Relaxed structures: Cmce Ga(001) on Fd-3m C(111)

1 cell of Ga(001) on 3 of C(111), with [1-10] along [1-21]; the film is strained by −0.2% and −2.4% in the plane and +1.8% along its normal. The learned potential PET-MAD placed the film on the substrate, for up to three pairs of terminations. DFT then relaxed up to 6 Å on each side of the interface, with the rest of the substrate held and the rest of the film rigid, and the same atoms of each slab alone.

The strained slab of Cmce Ga(001) alone (Ga12), relaxed in r2SCAN+rVV10:
12
Lattice="0 4.3586 0 -3.7747 -2.1793 0 0 0 25.6" pbc="T T F"
Ga -3.036 1.1 6.986
Ga -1.742 3.324 7.064
Ga -3.363 -1.516 9.068
Ga -0.76 2.724 9.635
Ga -2.574 1.499 11.261
Ga -1.408 -0.519 12.033
Ga -3.295 -1.608 13.569
Ga -0.707 2.602 14.283
Ga -2.695 1.616 15.955
Ga -1.506 -0.465 16.506
Ga -2.723 2.755 18.53
Ga -0.112 2.775 18.541
